Relaxed structures from a DFT study of the etch step (*N)Si(OH)3 + H2O(g) → *NH + Si(OH)4(g) (H2O breaking the last Si-N back bond; once the site has reacted with 2 H2O) on β-Si3N4(0001) with 6.0 NH2 and 6.0 NH per nm²

They can include metastable forms and reference structures, such as a clean host or a free molecule. Learned potentials proposed many of the starting structures, and made any amorphous part.

A slab (H46N68Si44), relaxed in r2SCAN+rVV10 with the first 60 atoms held:
158
Lattice="13.1581 0 0 -6.5791 11.3953 0 0 0 25" pbc="T T F"
H 10.91 0.98 6
H 6.86 1.36 6
H 1.97 1.46 6
H 4.33 4.77 6
H 0.28 5.16 6
H 8.55 5.26 6
H -2.25 8.57 6
H 6.86 8.96 6
H 1.97 9.06 6
H 4.55 1.87 6.36
H -0.66 2.73 6.36
H 9.27 3 6.36
H -2.03 5.66 6.36
H 5.92 6.52 6.36
H 2.69 6.8 6.36
H 4.55 9.46 6.36
H -0.66 10.32 6.36
H -3.89 10.6 6.36
N 8.77 0 7.2
Si 10.49 0.21 7.2
Si 7.73 1.38 7.2
Si 1.52 2.21 7.2
N -0.2 2.39 7.2
N 4.61 2.43 7.2
N 8.75 2.78 7.2
N 2.19 3.8 7.2
Si 3.91 4.01 7.2
Si 1.15 5.18 7.2
Si 8.1 6.01 7.2
N -1.97 6.22 7.2
N 6.38 6.19 7.2
N 2.17 6.58 7.2
N 8.768 7.6 7.2
Si -2.67 7.81 7.2
Si 7.73 8.98 7.2
Si 1.52 9.8 7.2
N -0.2 9.99 7.2
N 4.61 10.02 7.2
N -4.41 10.38 7.2
N 4.39 0 8.65
N 10.98 1.02 8.65
N 1.97 1.37 8.65
N 6.78 1.41 8.65
Si 5.06 1.59 8.65
Si -1.15 2.42 8.65
Si 9.25 3.59 8.65
N -2.19 3.8 8.65
N 4.41 4.82 8.65
N 0.2 5.2 8.65
N 8.55 5.17 8.65
Si -1.52 5.39 8.65
Si 5.43 6.22 8.65
Si 2.67 7.38 8.65
N 4.39 7.6 8.65
N -2.17 8.62 8.65
N 1.97 8.97 8.65
N 6.78 9 8.65
Si 5.06 9.19 8.65
Si -1.15 10.02 8.65
Si -3.91 11.18 8.65
N 8.771 0.009 10.127
Si 10.49 0.203 10.105
Si 7.738 1.398 10.102
Si 1.506 2.212 10.087
N -0.221 2.399 10.096
N 4.636 2.422 10.096
N 8.763 2.799 10.1
Si 3.917 3.998 10.108
Si 1.158 5.184 10.113
Si 8.085 6 10.105
N -1.947 6.213 10.102
N 6.358 6.182 10.101
N 2.176 6.593 10.1
N 8.773 7.588 10.13
Si -2.664 7.795 10.103
Si 7.738 8.977 10.103
Si 1.51 9.815 10.098
N -0.214 9.984 10.095
N 4.618 10.014 10.097
N -4.385 10.364 10.091
N 2.196 3.801 10.152
N 2.051 1.339 11.432
Si 5.074 1.574 11.548
Si 2.671 7.423 11.546
N 1.964 8.991 11.549
Si -3.883 11.17 11.545
N 10.975 1.003 11.565
N 6.794 1.418 11.556
Si -1.165 2.396 11.565
Si 9.256 3.604 11.564
N 4.391 4.807 11.574
N 0.232 5.195 11.588
N 8.543 5.178 11.561
Si -1.493 5.385 11.568
Si 5.414 6.211 11.562
N 4.39 7.605 11.65
N -2.173 8.601 11.556
N 6.799 9.026 11.561
Si 5.079 9.196 11.562
Si -1.147 9.989 11.561
N -2.177 3.798 11.663
N -2.167 11.375 11.668
H 2.284 1.963 12.198
N 4.536 2.447 12.922
N 8.747 2.729 12.942
N 6.431 6.224 12.933
N -2.026 6.26 12.936
N 2.155 6.593 12.945
N -0.151 9.979 12.948
N 4.564 10.064 12.944
Si 10.456 0.235 13.033
H 0.22 1.289 12.967
Si 7.719 1.365 13.018
N -0.186 2.224 12.974
H 0.626 2.831 12.951
Si 8.125 6.026 13.016
Si -2.685 7.836 13.023
Si 7.722 8.989 13.032
Si 1.543 9.797 13.025
N -4.432 10.378 12.964
Si 3.932 4.041 13.056
Si 1.141 5.24 13.079
N -4.389 7.621 13.181
N 2.176 11.391 13.181
N 2.217 3.897 13.316
H 9.504 2.658 13.624
H -2.442 5.631 13.622
H 2.895 6.589 13.642
H 6.081 6.883 13.626
H 4.182 9.426 13.64
H -0.51 10.635 13.639
H 4.311 1.819 13.684
H -3.711 10.365 13.683
H 2.035 3.396 14.18
N 10.855 1.159 14.43
N 6.717 1.315 14.434
N 8.687 5.196 14.425
N -2.242 8.725 14.439
N 6.718 8.894 14.438
H 11.759 1.611 14.484
H 8.396 4.237 14.549
N 4.454 4.861 14.469
N 0.235 5.273 14.54
H -0.51 5.959 14.534
N 2.11 8.995 14.45
H 6.158 2.135 14.623
H 5.42 5.079 14.645
H -1.258 8.888 14.597
H 6.087 9.666 14.597
H 1.755 8.073 14.655
H -0.171 4.384 14.81
H 10.508 0.826 15.316
H 7.227 1.043 15.264
H 3.878 4.855 15.295
H 8.618 5.722 15.285
H -2.699 8.405 15.282
H 7.231 8.674 15.281
H 2.094 9.58 15.275

A slab (H46N68Si44), relaxed in r2SCAN+rVV10 with the first 60 atoms held:
158
Lattice="13.1581 0 0 -6.5791 11.3953 0 0 0 25" pbc="T T F"
H 10.91 0.98 6
H 6.86 1.36 6
H 1.97 1.46 6
H 4.33 4.77 6
H 0.28 5.16 6
H 8.55 5.26 6
H -2.25 8.57 6
H 6.86 8.96 6
H 1.97 9.06 6
H 4.55 1.87 6.36
H -0.66 2.73 6.36
H 9.27 3 6.36
H -2.03 5.66 6.36
H 5.92 6.52 6.36
H 2.69 6.8 6.36
H 4.55 9.46 6.36
H -0.66 10.32 6.36
H -3.89 10.6 6.36
N 8.77 0 7.2
Si 10.49 0.21 7.2
Si 7.73 1.38 7.2
Si 1.52 2.21 7.2
N -0.2 2.39 7.2
N 4.61 2.43 7.2
N 8.75 2.78 7.2
N 2.19 3.8 7.2
Si 3.91 4.01 7.2
Si 1.15 5.18 7.2
Si 8.1 6.01 7.2
N -1.97 6.22 7.2
N 6.38 6.19 7.2
N 2.17 6.58 7.2
N 8.768 7.6 7.2
Si -2.67 7.81 7.2
Si 7.73 8.98 7.2
Si 1.52 9.8 7.2
N -0.2 9.99 7.2
N 4.61 10.02 7.2
N -4.41 10.38 7.2
N 4.39 0 8.65
N 10.98 1.02 8.65
N 1.97 1.37 8.65
N 6.78 1.41 8.65
Si 5.06 1.59 8.65
Si -1.15 2.42 8.65
Si 9.25 3.59 8.65
N -2.19 3.8 8.65
N 4.41 4.82 8.65
N 0.2 5.2 8.65
N 8.55 5.17 8.65
Si -1.52 5.39 8.65
Si 5.43 6.22 8.65
Si 2.67 7.38 8.65
N 4.39 7.6 8.65
N -2.17 8.62 8.65
N 1.97 8.97 8.65
N 6.78 9 8.65
Si 5.06 9.19 8.65
Si -1.15 10.02 8.65
Si -3.91 11.18 8.65
N 8.769 0.006 10.126
Si 10.49 0.203 10.103
Si 7.739 1.397 10.101
Si 1.502 2.215 10.091
N -0.223 2.391 10.103
N 4.63 2.419 10.096
N 8.761 2.8 10.099
Si 3.921 4.002 10.115
Si 1.159 5.186 10.113
Si 8.086 6.002 10.104
N -1.952 6.212 10.099
N 6.362 6.19 10.096
N 2.18 6.591 10.099
N 8.774 7.59 10.132
Si -2.663 7.795 10.103
Si 7.737 8.977 10.102
Si 1.51 9.812 10.098
N -0.213 9.983 10.094
N 4.618 10.014 10.096
N -4.39 10.367 10.091
N 2.199 3.802 10.155
N 2.032 1.34 11.45
Si 5.077 1.568 11.542
Si 2.674 7.416 11.546
N 1.961 8.985 11.55
Si -3.886 11.168 11.545
N 10.976 1.004 11.557
N 6.795 1.419 11.556
Si -1.166 2.403 11.575
Si 9.253 3.605 11.563
N 4.423 4.8 11.581
N 0.227 5.216 11.581
N 8.538 5.18 11.561
Si -1.498 5.387 11.565
Si 5.421 6.215 11.558
N 4.392 7.606 11.648
N -2.166 8.596 11.557
N 6.802 9.03 11.562
Si 5.081 9.197 11.56
Si -1.147 9.988 11.557
N -2.184 3.802 11.664
N -2.169 11.372 11.655
H 2.433 1.978 12.129
N 4.503 2.425 12.904
N 8.749 2.73 12.942
N -2.03 6.253 12.94
N 6.438 6.258 12.929
N 2.172 6.563 12.938
N -0.151 9.988 12.945
N 4.564 10.063 12.94
Si 10.465 0.237 13.029
Si 7.721 1.368 13.018
H 0.571 1.724 12.996
N -0.247 2.314 13.002
Si 8.128 6.032 13.014
Si -2.678 7.834 13.025
Si 7.729 8.992 13.031
Si 1.544 9.803 13.018
N -4.415 10.37 12.964
Si 3.971 4.039 13.08
Si 1.144 5.204 13.057
N -4.381 7.624 13.185
N 2.178 11.394 13.176
N 2.277 3.958 13.369
H 9.505 2.667 13.626
H -0.227 3.099 13.641
H -2.476 5.62 13.604
H 2.904 6.587 13.639
H 6.111 6.956 13.596
H 4.179 9.427 13.637
H -0.512 10.645 13.633
H 4.383 1.819 13.707
H 1.929 3.078 13.712
H -3.686 10.349 13.674
N 6.715 1.335 14.432
N 0.111 5.107 14.432
N 8.682 5.196 14.422
N -2.23 8.725 14.438
N 6.72 8.9 14.435
N 2.103 8.984 14.44
N 10.827 1.12 14.466
H 8.387 4.237 14.541
N 4.607 4.732 14.51
H 5.516 5.162 14.538
H -0.65 5.764 14.518
H 11.771 1.446 14.604
H 6.193 2.178 14.636
H 1.72 8.066 14.618
H -1.246 8.887 14.592
H 6.087 9.674 14.58
H 3.989 5.025 15.247
H 10.398 0.768 15.309
H 7.219 1.043 15.259
H 0.576 4.939 15.312
H 8.604 5.718 15.283
H -2.685 8.405 15.282
H 7.236 8.7 15.281
H 2.066 9.556 15.273
